Relaxed structures: CaAgF4

In CaAgF4, every Ca atom was replaced by Mg or Sr. Each began in the structure of CaAgF4, and the atoms and the lattice relaxed within its symmetry.

CaAgF4 (I4/mcm), relaxed in r2SCAN+SOC:
{"group": "I4/mcm", "cell": {"a": 5.502, "c": 10.868}, "sites": [["Ag", "4d", 0, 0.5, 0], ["Ca", "4a", 0, 0, 0.25], ["F", "16l", 0.1938, 0.3062, 0.3652]]}

CaAgF4 (I4/mcm), relaxed in HSE06:
{"group": "I4/mcm", "cell": {"a": 5.553, "c": 10.899}, "sites": [["Ag", "4d", 0, 0.5, 0], ["Ca", "4a", 0, 0, 0.25], ["F", "16l", 0.1901, 0.3099, 0.3648]]}

MgAgF4 (I4/mcm), unstable to distortion according to a learned potential, relaxed in PBEsol:
{"group": "I4/mcm", "cell": {"a": 5.122, "c": 10.641}, "sites": [["Ag", "4d", 0, 0.5, 0], ["F", "16l", 0.1982, 0.3018, 0.3563], ["Mg", "4a", 0, 0, 0.25]]}

MgAgF4 (I4/mcm), unstable to distortion according to a learned potential, relaxed in r2SCAN+SOC:
{"group": "I4/mcm", "cell": {"a": 5.106, "c": 10.679}, "sites": [["Ag", "4d", 0, 0.5, 0], ["F", "16l", 0.1993, 0.3007, 0.3563], ["Mg", "4a", 0, 0, 0.25]]}

MgAgF4 (I4/mcm), unstable to distortion according to a learned potential, relaxed in HSE06:
{"group": "I4/mcm", "cell": {"a": 5.144, "c": 10.675}, "sites": [["Ag", "4d", 0, 0.5, 0], ["F", "16l", 0.1975, 0.3025, 0.3566], ["Mg", "4a", 0, 0, 0.25]]}

SrAgF4 (I4/mcm), relaxed in r2SCAN+SOC:
{"group": "I4/mcm", "cell": {"a": 5.772, "c": 11.106}, "sites": [["Ag", "4d", 0, 0.5, 0], ["F", "16l", 0.1866, 0.3134, 0.37], ["Sr", "4a", 0, 0, 0.25]]}

SrAgF4 (I4/mcm), relaxed in HSE06:
{"group": "I4/mcm", "cell": {"a": 5.82, "c": 11.134}, "sites": [["Ag", "4d", 0, 0.5, 0], ["F", "16l", 0.1828, 0.3172, 0.3691], ["Sr", "4a", 0, 0, 0.25]]}

SrAgF4 (I4/mcm), held on the lattice of CaAgF4, relaxed in r2SCAN:
{"group": "I4/mcm", "cell": {"a": 5.504, "c": 10.865}, "sites": [["Ag", "4d", 0, 0.5, 0], ["F", "16l", 0.1984, 0.3016, 0.3733], ["Sr", "4a", 0, 0, 0.25]]}

SrAgF4 (I4/mcm), held on the lattice of CaAgF4, relaxed in PBEsol:
{"group": "I4/mcm", "cell": {"a": 5.503, "c": 10.806}, "sites": [["Ag", "4d", 0, 0.5, 0], ["F", "16l", 0.1963, 0.3037, 0.3722], ["Sr", "4a", 0, 0, 0.25]]}

SrAgF4 (I4/mcm), held on the lattice of CaAgF4, relaxed in r2SCAN+SOC:
{"group": "I4/mcm", "cell": {"a": 5.502, "c": 10.868}, "sites": [["Ag", "4d", 0, 0.5, 0], ["F", "16l", 0.1989, 0.3011, 0.3735], ["Sr", "4a", 0, 0, 0.25]]}

SrAgF4 (I4/mcm), held on the lattice of CaAgF4, relaxed in HSE06:
{"group": "I4/mcm", "cell": {"a": 5.553, "c": 10.9}, "sites": [["Ag", "4d", 0, 0.5, 0], ["F", "16l", 0.1931, 0.3069, 0.3717], ["Sr", "4a", 0, 0, 0.25]]}
